Relaxed structures from a DFT study of one Ni atom on free-standing monolayer 1T-PtSe2 with two Se vacancies, one in each face and as close as they can be

They can include metastable forms and reference structures, such as a clean host or a free molecule. Learned potentials proposed many of the starting structures, and made any amorphous part.

A slab (NiPt16Se30, net moment 2 μB), relaxed in r2SCAN+rVV10:
47
Lattice="14.737 0 0 -7.3685 12.7626 0 0 0 17" pbc="T T F"
Se 0.883 2.589 7.129
Se -0.935 5.834 7.142
Se -2.786 9.039 7.142
Se 0.931 9.048 7.145
Se -4.687 12.236 7.13
Se 11.957 2.63 7.194
Se 4.665 2.696 7.164
Se 8.299 2.657 7.236
Se 2.767 5.845 7.182
Se 10.122 5.846 7.215
Se 6.448 5.862 7.236
Se 8.254 9.044 7.194
Se 4.648 9.105 7.221
Se -0.925 12.24 7.181
Se 2.839 12.239 7.221
Pt 2.724 1.575 8.428
Pt -0.882 1.529 8.504
Pt 6.433 1.591 8.533
Pt 0.902 4.749 8.456
Pt 4.592 4.78 8.533
Pt 11.981 4.764 8.507
Pt -0.926 7.976 8.456
Pt 2.774 7.993 8.489
Pt 10.115 7.998 8.507
Pt -6.487 11.238 8.504
Pt -2.807 11.173 8.456
Pt 0.938 11.173 8.489
Pt 10.162 1.588 8.56
Pt 8.289 4.788 8.552
Pt 6.454 8.01 8.56
Pt 4.645 11.193 8.595
Ni 0.961 0.557 9.707
Se 4.528 0.519 9.804
Se -0.901 3.68 9.782
Se 2.712 3.665 9.804
Se -2.749 6.923 9.811
Se 0.902 6.905 9.79
Se -4.634 10.146 9.782
Se -0.939 10.095 9.79
Se 2.724 10.084 9.835
Se 8.291 0.516 9.852
Se 12.059 0.53 9.867
Se 6.434 3.717 9.869
Se 10.146 3.724 9.87
Se 4.59 6.926 9.852
Se 8.297 6.929 9.87
Se 6.486 10.182 9.867

A slab (NiPt16Se30), relaxed in r2SCAN+rVV10:
47
Lattice="14.737 0 0 -7.3685 12.7626 0 0 0 17" pbc="T T F"
Se 0.798 2.408 6.99
Se 4.676 2.694 7.011
Se 2.759 5.796 7.002
Se -2.784 9.056 6.986
Se 0.913 9.059 6.977
Se 4.654 9.1 7.022
Se -4.668 12.239 6.967
Se 2.814 12.249 7.048
Se -0.923 12.251 7.02
Se 8.328 2.671 7.085
Se -0.925 5.838 7.066
Se 10.166 5.807 7.08
Se 6.448 5.851 7.09
Se 8.25 9.14 7.05
Se 12.116 2.557 7.199
Pt 13.768 0.875 8.019
Pt 2.746 1.539 8.257
Pt -4.63 8.019 8.326
Pt -0.937 8.008 8.322
Pt 2.768 7.985 8.293
Pt -2.811 11.188 8.293
Pt 0.932 11.178 8.329
Pt -6.516 11.341 8.31
Pt 6.446 1.596 8.376
Pt 10.174 1.588 8.419
Pt 0.912 4.85 8.397
Pt 4.593 4.769 8.38
Pt 8.301 4.794 8.411
Pt 6.468 8.039 8.383
Pt 4.603 11.172 8.424
Pt -2.711 4.762 8.458
Ni 0.483 2.339 9.338
Se 4.543 0.535 9.638
Se 0.929 6.977 9.633
Se -4.629 10.155 9.636
Se 8.296 0.519 9.691
Se 12.059 0.484 9.68
Se 2.689 3.628 9.74
Se 6.44 3.723 9.719
Se 10.147 3.717 9.75
Se 4.594 6.933 9.66
Se -2.79 6.983 9.666
Se 8.302 6.953 9.703
Se -0.944 10.12 9.651
Se 2.715 10.061 9.654
Se 6.492 10.221 9.668
Se -0.859 4.105 10.033

A slab (NiPt16Se30, net moment 2 μB), relaxed in r2SCAN+rVV10:
47
Lattice="14.737 0 0 -7.3685 12.7626 0 0 0 17" pbc="T T F"
Se 11.826 2.866 6.858
Se -2.768 9.062 7.046
Se 0.933 9.073 7.006
Se -0.919 12.269 7.047
Se 2.866 12.262 7.022
Se 4.61 2.668 7.102
Se 8.259 2.689 7.072
Se 2.697 5.756 7.08
Se -0.923 5.883 7.102
Se 6.407 5.855 7.097
Se 10.091 5.874 7.065
Se 4.663 9.078 7.052
Se 8.268 9.087 7.131
Se -4.695 12.242 7.083
Se 0.659 2.383 7.297
Pt 14.057 0.298 7.886
Pt 10.197 1.648 8.318
Pt 2.782 7.988 8.315
Pt 0.971 11.207 8.325
Pt 2.688 1.569 8.414
Pt 6.441 1.605 8.414
Pt 4.558 4.76 8.432
Pt 8.26 4.801 8.411
Pt -2.801 4.881 8.42
Pt -4.61 8.004 8.393
Pt -0.901 8.034 8.378
Pt 6.452 8.002 8.426
Pt -2.784 11.195 8.36
Pt 4.672 11.228 8.41
Pt 8.27 11.151 8.432
Ni -1.334 2.688 8.508
Pt 0.855 4.775 8.48
Se 12.269 0.701 9.466
Se 4.571 0.534 9.712
Se 8.383 0.554 9.672
Se 10.119 3.744 9.71
Se 4.576 6.923 9.7
Se 8.293 6.929 9.75
Se -2.76 7.005 9.73
Se 0.962 6.996 9.682
Se -4.566 10.123 9.721
Se 2.75 10.087 9.658
Se -0.889 10.169 9.674
Se 2.697 3.661 9.761
Se 6.429 3.73 9.751
Se 6.446 10.152 9.761
Se -0.964 4.172 10.142

A slab (NiPt16Se30), relaxed in r2SCAN+rVV10:
47
Lattice="14.737 0 0 -7.3685 12.7626 0 0 0 17" pbc="T T F"
Se 11.749 2.783 6.923
Se 4.617 2.67 7.116
Se 8.144 2.702 7.069
Se -0.961 5.839 7.113
Se 2.701 5.828 7.124
Se 6.384 5.861 7.087
Se 10.083 5.878 7.107
Se -2.8 9.052 7.08
Se 0.909 9.059 7.095
Se 4.605 9.115 7.144
Se 8.245 9.097 7.139
Se -4.729 12.248 7.106
Se -0.933 12.243 7.131
Se 0.812 2.557 7.207
Se 2.901 12.241 7.214
Pt 2.709 1.597 8.363
Pt 10.055 1.666 8.352
Pt 0.866 4.75 8.448
Pt 4.554 4.778 8.443
Pt 8.226 4.801 8.415
Pt 11.912 4.809 8.439
Pt -0.946 7.992 8.408
Pt 2.746 7.997 8.432
Pt 10.091 8.01 8.43
Pt -2.827 11.183 8.402
Pt 0.939 11.183 8.436
Pt 6.408 1.595 8.471
Pt 6.433 7.999 8.452
Pt 8.212 11.252 8.471
Pt 4.687 11.159 8.617
Pt -0.047 0.999 8.872
Ni 12.483 2.251 9.007
Se -0.948 10.119 9.729
Se -4.67 10.154 9.711
Se 4.512 0.526 9.752
Se 8.331 0.551 9.761
Se 2.709 3.673 9.753
Se 6.405 3.74 9.773
Se 10.067 3.728 9.761
Se 0.885 6.928 9.75
Se 4.579 6.918 9.756
Se 8.262 6.917 9.76
Se -2.785 6.954 9.758
Se 2.732 10.097 9.773
Se 6.517 10.066 9.832
Se -0.943 3.881 9.924
Se 12.712 0.269 10.077

A slab (NiPt16Se30, net moment 2 μB), relaxed in r2SCAN+rVV10:
47
Lattice="14.737 0 0 -7.3685 12.7626 0 0 0 17" pbc="T T F"
Se -2.747 9.084 7.138
Se 0.954 9.093 7.133
Se 4.636 2.718 7.179
Se 8.307 2.72 7.188
Se 11.985 2.696 7.17
Se -0.908 5.876 7.153
Se 2.764 5.857 7.164
Se 6.457 5.911 7.199
Se 10.126 5.895 7.169
Se 8.294 9.132 7.225
Se 4.667 9.164 7.198
Se -4.649 12.281 7.167
Se -0.897 12.292 7.153
Se 2.856 12.307 7.189
Se 0.786 2.53 7.281
Pt 6.505 12.519 7.289
Pt 2.742 1.608 8.467
Pt 6.451 1.641 8.505
Pt 10.179 1.659 8.518
Pt -2.75 4.826 8.489
Pt 0.902 4.786 8.489
Pt 4.6 4.813 8.514
Pt 8.296 4.84 8.519
Pt -4.591 8.032 8.483
Pt -0.894 8.023 8.462
Pt 2.798 8.027 8.456
Pt 6.479 8.064 8.529
Pt -6.414 11.23 8.524
Pt -2.753 11.217 8.458
Pt 0.966 11.225 8.464
Ni -1.008 1.759 8.592
Pt 4.663 11.276 8.567
Se 4.577 0.568 9.798
Se 8.315 0.578 9.813
Se 2.732 3.704 9.813
Se -0.935 3.755 9.835
Se 6.453 3.765 9.847
Se 10.147 3.785 9.836
Se -2.741 6.974 9.793
Se 0.949 6.955 9.773
Se 4.618 6.965 9.809
Se 8.315 6.973 9.845
Se 2.764 10.133 9.811
Se -4.559 10.161 9.814
Se -0.89 10.154 9.778
Se 12.057 0.644 9.854
Se 6.499 10.225 9.867

A slab (NiPt16Se30, net moment 2 μB), relaxed in r2SCAN+rVV10:
47
Lattice="14.737 0 0 -7.3685 12.7626 0 0 0 17" pbc="T T F"
Se 0.768 2.648 7.147
Se -4.75 12.252 7.133
Se 4.566 2.679 7.188
Se 8.226 2.662 7.227
Se 11.939 2.693 7.165
Se -0.997 5.873 7.165
Se 2.696 5.856 7.187
Se 6.375 5.853 7.223
Se 10.054 5.866 7.208
Se 8.203 9.034 7.186
Se -2.842 9.053 7.156
Se 0.867 9.062 7.153
Se 4.575 9.088 7.202
Se -0.987 12.251 7.191
Se 2.781 12.254 7.187
Pt 2.627 1.605 8.433
Ni 13.704 1.758 8.408
Pt 6.372 1.596 8.543
Pt 10.128 1.617 8.511
Pt 0.828 4.782 8.482
Pt 4.519 4.782 8.536
Pt 8.222 4.792 8.539
Pt 11.919 4.8 8.512
Pt -0.985 8.003 8.482
Pt 2.708 8.002 8.495
Pt 6.386 7.998 8.543
Pt 10.063 7.998 8.517
Pt -2.868 11.189 8.471
Pt 0.887 11.191 8.486
Pt 4.592 11.197 8.533
Pt 8.204 11.174 8.476
Pt 0.629 0.631 9.711
Se 12.139 0.59 9.719
Se 4.454 0.546 9.802
Se 8.268 0.541 9.835
Se -0.973 3.736 9.83
Se 2.637 3.685 9.811
Se 10.089 3.73 9.847
Se -2.813 6.946 9.832
Se 0.846 6.933 9.813
Se 4.526 6.928 9.847
Se -0.993 10.132 9.801
Se 2.683 10.112 9.821
Se -4.701 10.151 9.775
Se 6.412 10.172 9.834
Se 6.371 3.725 9.867
Se 8.229 6.927 9.863
